Relaxed structures from a DFT study of these cases:
- Cr on Ti's site in TiSi2 (Fddd)
- Cr on Si's site in TiSi2 (Fddd)

They can include metastable forms and reference structures, such as a clean host or a free molecule. Learned potentials proposed many of the starting structures, and made any amorphous part.

A periodic cell (CrSi128Ti63), relaxed in r2SCAN:
192
Lattice="9.5576 8.2293 8.5228 -9.5576 -8.2293 8.5228 9.5576 -8.2293 -8.5228" pbc="T T T"
Si 8.364 -8.945 -6.394
Si 4.776 -11.004 -4.253
Si 7.169 -9.562 -4.261
Ti 9.559 -8.221 -4.263
Si 7.169 -6.885 -4.268
Si 4.786 -5.447 -4.266
Si 9.567 -5.438 -4.259
Ti 11.948 -4.122 -4.255
Si 3.582 -13.065 -2.122
Ti 3.573 -10.286 -2.115
Si 5.971 -8.948 -2.135
Si 3.588 -7.507 -2.138
Si 8.363 -7.505 -2.132
Ti 5.977 -6.171 -2.133
Ti 10.756 -6.172 -2.131
Si 3.589 -4.833 -2.135
Si 8.365 -4.836 -2.139
Si 13.146 -4.837 -2.124
Si 5.981 -3.394 -2.139
Si 10.754 -3.391 -2.139
Si 2.38 -13.667 -0.003
Ti 4.76 -12.329 0.015
Si 4.773 -9.564 -0.001
Ti 2.391 -8.222 -0.006
Ti 7.163 -8.228 -0.002
Si 0.009 -6.906 -0.003
Si 4.777 -6.887 -0.007
Si 9.558 -6.893 -0.001
Si 11.948 -5.453 0.002
Si 2.393 -5.448 -0.004
Si 7.17 -5.447 -0.004
Ti 0.002 -4.123 0.001
Ti 4.782 -4.11 -0.005
Ti 9.559 -4.113 -0.005
Si 2.39 -2.777 -0.001
Si 7.171 -2.774 -0.008
Si 11.951 -2.781 -0.002
Si 4.778 -1.332 0
Si 9.553 -1.333 -0.002
Si 14.333 -1.34 -0.008
Ti 7.165 0.003 0.005
Ti 16.723 -0.005 -0.005
Si 2.363 -11.003 0.055
Si 0.026 -9.57 0.055
Ti -1.187 -14.387 2.127
Si 1.195 -13.009 2.131
Si -1.171 -11.612 2.115
Si 3.561 -11.612 2.146
Cr 1.195 -10.287 2.131
Ti 5.959 -10.287 2.131
Si -1.171 -8.961 2.146
Si 3.561 -8.961 2.115
Si 8.358 -8.951 2.13
Si 1.195 -7.564 2.131
Si 5.966 -7.51 2.129
Ti -1.187 -6.186 2.134
Ti 3.576 -6.186 2.127
Ti 8.36 -6.173 2.129
Si 1.195 -4.838 2.131
Si 5.97 -4.839 2.125
Si 10.752 -4.833 2.131
Si -1.193 -3.399 2.133
Si 3.583 -3.399 2.128
Si 8.364 -3.395 2.129
Si 13.141 -3.395 2.133
Ti 1.195 -2.057 2.131
Ti 5.974 -2.057 2.131
Ti 10.752 -2.057 2.131
Ti 15.53 -2.057 2.131
Si 3.583 -0.716 2.133
Si 8.364 -0.719 2.133
Si 13.141 -0.719 2.129
Si 1.195 0.723 2.131
Si 5.97 0.725 2.136
Si 10.752 0.719 2.131
Si 15.534 0.725 2.125
Ti 8.36 2.059 2.132
Ti -2.371 -12.329 4.247
Si 0.026 -11.003 4.206
Si 2.363 -9.57 4.206
Ti 4.76 -8.245 4.247
Si -4.775 -11.005 4.257
Si 4.773 -11.01 4.263
Si -2.384 -9.564 4.263
Si 7.165 -9.568 4.257
Ti -4.774 -8.228 4.263
Ti -0.001 -8.222 4.268
Si -2.388 -6.887 4.268
Si 2.38 -6.906 4.264
Si 7.161 -6.897 4.257
Si 4.778 -5.459 4.255
Si 9.557 -5.453 4.26
Si -4.781 -5.447 4.265
Si -0.004 -5.448 4.265
Ti -2.392 -4.11 4.266
Ti 2.388 -4.123 4.26
Ti 7.165 -4.118 4.256
Ti 11.945 -4.113 4.266
Si -0.001 -2.777 4.262
Si 4.778 -2.782 4.262
Si 9.553 -2.781 4.264
Si 2.39 -1.338 4.262
Si 7.171 -1.34 4.27
Si 11.951 -1.333 4.264
Ti 4.782 -0.005 4.266
Ti 9.559 -0.001 4.266
Ti 14.339 0.003 4.256
Si 2.393 1.333 4.265
Si 7.17 1.333 4.265
Si 11.948 1.339 4.26
Si 4.777 2.772 4.268
Si 9.558 2.779 4.262
Ti 7.163 4.113 4.263
Ti -5.97 -10.286 6.39
Ti -1.184 -10.286 6.376
Ti 3.573 -10.287 6.376
Si 1.193 -8.953 6.384
Si 5.966 -8.95 6.384
Si -3.581 -8.948 6.396
Si -5.973 -7.505 6.393
Si -1.199 -7.507 6.399
Si 3.582 -7.508 6.383
Si 8.358 -7.511 6.388
Ti -3.587 -6.171 6.395
Ti 1.191 -6.172 6.392
Ti 5.97 -6.172 6.389
Ti 10.749 -6.172 6.392
Si -1.199 -4.833 6.396
Si 3.584 -4.839 6.391
Si 8.359 -4.837 6.385
Si -3.591 -3.394 6.4
Si 1.196 -3.393 6.393
Si 5.976 -3.395 6.388
Si 10.75 -3.391 6.401
Ti -1.198 -2.057 6.394
Ti 3.587 -2.058 6.394
Ti 8.374 -2.058 6.408
Si 1.194 -0.722 6.393
Si 5.981 -0.721 6.4
Si 10.754 -0.723 6.401
Si 3.589 0.718 6.396
Si 8.365 0.722 6.401
Ti 5.977 2.057 6.395
Ti 10.756 2.057 6.392
Si 8.363 3.39 6.393
Si 5.971 4.834 6.396
Si 10.751 4.836 6.391
Ti -7.17 -8.221 8.524
Ti 2.388 -8.231 8.518
Si -4.78 -6.885 8.53
Si -0.001 -6.891 8.525
Si 4.777 -6.897 8.519
Si 9.554 -6.896 8.519
Si 2.389 -5.451 8.522
Si 7.17 -5.457 8.516
Si -2.397 -5.447 8.527
Ti -0.001 -4.113 8.524
Ti 4.784 -4.116 8.521
Ti 9.556 -4.122 8.517
Si -2.393 -2.776 8.527
Si 2.391 -2.779 8.524
Si 7.174 -2.78 8.521
Si -0.001 -1.336 8.524
Si 4.782 -1.339 8.527
Ti 2.391 -0.001 8.524
Ti 7.187 -0.015 8.538
Si 4.786 1.332 8.527
Si 7.169 2.77 8.53
Ti 4.781 4.111 8.528
Si 7.169 5.447 8.523
Si 9.557 6.891 8.522
Ti -5.981 -6.158 10.657
Ti 3.587 -6.17 10.652
Si -3.591 -4.834 10.656
Si 1.195 -4.835 10.654
Si 5.981 -4.834 10.651
Si -1.2 -3.393 10.655
Si 3.589 -3.393 10.652
Ti 1.195 -2.057 10.654
Ti 5.988 -2.057 10.654
Si 3.589 -0.721 10.655
Si 1.195 0.721 10.654
Si 5.981 0.719 10.656
Ti 3.587 2.056 10.655
Si 5.977 3.39 10.659
Ti 2.391 -4.113 12.783
Si -0.001 -2.779 12.783
Si 2.391 -1.336 12.783
Ti -0.001 -0.001 12.783
Si 2.389 1.336 12.785
Ti -1.198 -2.058 14.913
Si 1.196 -0.722 14.914

A periodic cell (CrSi127Ti64, net moment 2.4 μB), relaxed in r2SCAN:
192
Lattice="9.5576 8.2293 8.5228 -9.5576 -8.2293 8.5228 9.5576 -8.2293 -8.5228" pbc="T T T"
Si 8.422 -8.912 -6.388
Si 7.171 -9.566 -4.265
Ti 4.777 -8.229 -4.261
Si 9.586 -5.508 -4.271
Ti 7.168 -4.121 -4.262
Ti 9.536 -8.241 -4.19
Si 7.163 -6.903 -4.25
Si 3.581 -13.062 -2.129
Ti 3.583 -10.289 -2.13
Si 5.97 -8.949 -2.127
Si 3.582 -7.509 -2.129
Si 8.352 -7.495 -2.099
Ti 5.969 -6.169 -2.127
Ti 10.749 -6.165 -2.101
Si 3.582 -4.832 -2.131
Si 8.366 -4.832 -2.133
Si 13.14 -4.832 -2.123
Si 5.976 -3.394 -2.129
Si 10.751 -3.394 -2.13
Ti 8.364 -2.06 -2.131
Si 0.027 -15.115 -0.02
Si 2.361 -13.737 0.01
Si 2.39 -11.01 -0.002
Si 0.003 -9.567 0.003
Si 4.775 -9.57 0.002
Ti 2.389 -8.231 0
Ti 7.162 -8.233 0.01
Si 0.002 -6.894 -0.001
Si 4.777 -6.899 0.001
Si 9.555 -6.892 0.014
Si 2.391 -5.457 0
Si 7.169 -5.451 0
Si 11.95 -5.448 0.01
Ti 0.002 -4.111 0.004
Ti 4.78 -4.117 -0.001
Ti 9.556 -4.115 0.002
Si 2.398 -2.785 -0.011
Si 7.167 -2.776 0.003
Si 11.947 -2.775 -0.001
Si 0.025 -1.308 0.016
Si 4.776 -1.336 0.004
Si 9.558 -1.336 -0.001
Si 14.335 -1.338 0
Ti 7.17 0 -0.001
Ti 11.947 0 0
Ti 16.725 -0.007 0
Ti -1.216 -14.396 2.124
Si 1.195 -13.125 2.131
Si -1.19 -11.631 2.134
Si 3.579 -11.631 2.127
Ti 1.195 -10.303 2.131
Ti 5.973 -10.288 2.132
Si -1.192 -8.951 2.13
Si 3.581 -8.951 2.132
Si 8.362 -8.95 2.133
Si 1.195 -7.514 2.131
Si 5.971 -7.508 2.135
Ti -1.193 -6.177 2.131
Ti 3.583 -6.177 2.13
Ti 8.359 -6.171 2.132
Si 1.195 -4.852 2.131
Si 5.973 -4.836 2.128
Si 10.752 -4.831 2.131
Si -1.203 -3.384 2.134
Si 3.593 -3.384 2.128
Si 8.363 -3.394 2.131
Si 13.141 -3.394 2.13
Ti 1.195 -2.118 2.131
Ti 5.967 -2.051 2.134
Ti 10.752 -2.054 2.131
Ti 15.537 -2.051 2.128
Si 3.525 -0.683 2.126
Si 8.363 -0.72 2.131
Si 13.141 -0.72 2.131
Cr 1.195 0.666 2.131
Si 5.969 0.714 2.126
Si 10.752 0.721 2.131
Si 15.535 0.714 2.136
Ti 3.605 2.063 2.137
Ti 8.363 2.057 2.131
Ti 13.141 2.057 2.13
Si 2.364 -1.308 4.246
Ti 2.39 -12.34 4.263
Si -4.778 -11.01 4.259
Si 0 -11.01 4.263
Si 4.779 -11.007 4.26
Si -2.386 -9.57 4.259
Si 2.387 -9.567 4.259
Si 7.169 -9.566 4.264
Ti 0.001 -8.231 4.261
Ti 4.776 -8.229 4.263
Ti 9.553 -8.226 4.253
Si -2.387 -6.899 4.26
Si 2.388 -6.894 4.262
Si 7.167 -6.892 4.261
Si -4.78 -5.451 4.261
Si -0.002 -5.457 4.261
Si 4.777 -5.447 4.259
Si 9.554 -5.448 4.251
Ti -2.391 -4.117 4.263
Ti 2.388 -4.111 4.258
Ti 7.165 -4.112 4.259
Ti 11.948 -4.115 4.259
Si -0.009 -2.785 4.272
Si 4.78 -2.781 4.262
Si 9.557 -2.775 4.262
Si 14.337 -2.776 4.258
Si 7.17 -1.338 4.262
Si 11.947 -1.336 4.262
Ti 4.779 -0.007 4.262
Ti 9.558 0 4.262
Si 2.362 1.343 4.281
Si 7.167 1.339 4.261
Si 11.946 1.338 4.262
Si 4.776 2.772 4.275
Si 9.557 2.779 4.262
Si 14.334 2.778 4.261
Ti 7.169 4.115 4.263
Ti -5.973 -10.279 6.386
Ti 3.584 -10.286 6.39
Si 1.195 -8.951 6.392
Si -3.581 -8.949 6.388
Si 5.973 -8.948 6.392
Si -5.962 -7.495 6.36
Si -1.193 -7.509 6.391
Si 3.584 -7.508 6.393
Si 8.371 -7.501 6.395
Ti -3.58 -6.169 6.388
Ti 1.195 -6.171 6.392
Ti 5.972 -6.171 6.388
Ti 10.755 -6.165 6.363
Si -1.193 -4.832 6.392
Si 3.582 -4.834 6.39
Si 8.364 -4.832 6.385
Si -3.586 -3.394 6.39
Si 1.198 -3.391 6.392
Si 5.973 -3.394 6.39
Si 10.754 -3.394 6.391
Ti -1.195 -2.05 6.399
Ti 3.582 -2.052 6.386
Ti 8.363 -2.057 6.394
Si 1.205 -0.714 6.418
Si 5.974 -0.719 6.392
Si 10.752 -0.721 6.393
Si 3.576 0.729 6.39
Si 8.363 0.722 6.391
Ti 5.975 2.058 6.396
Ti 10.752 2.059 6.392
Si 8.365 3.395 6.394
Si 5.974 4.835 6.394
Si 10.749 4.838 6.392
Ti 8.365 6.177 6.399
Ti -7.146 -8.241 8.452
Si -4.774 -6.903 8.511
Si 0.001 -6.891 8.522
Si 4.78 -6.891 8.523
Si -2.387 -5.452 8.524
Si 2.39 -5.45 8.522
Si 7.171 -5.457 8.509
Ti -4.779 -4.121 8.523
Ti 0.001 -4.112 8.523
Ti 4.778 -4.115 8.521
Ti 9.557 -4.111 8.522
Si -2.39 -2.781 8.525
Si 2.392 -2.774 8.523
Si 7.168 -2.778 8.525
Si -0.001 -1.336 8.531
Si 4.778 -1.337 8.52
Ti 2.394 0.003 8.531
Ti 7.171 0.001 8.522
Si 4.78 1.338 8.524
Si 7.17 2.782 8.525
Ti 4.782 4.117 8.525
Si 7.167 5.448 8.522
Si 5.974 -4.838 10.65
Si 5.976 0.722 10.649
Si -3.584 -4.838 10.657
Si 1.195 -4.836 10.654
Si -1.195 -3.396 10.655
Si 3.585 -3.396 10.652
Ti 1.195 -2.059 10.654
Ti 5.974 -2.059 10.652
Si 3.585 -0.72 10.651
Si 1.195 0.717 10.654
Ti 3.588 2.059 10.652
Si 5.974 3.394 10.656
Ti 2.388 -4.112 12.784
Si -0.002 -2.774 12.784
Si 2.39 -1.336 12.776
Ti 4.785 -0.004 12.774
Si 2.392 1.337 12.77
Si 1.184 -0.714 14.889
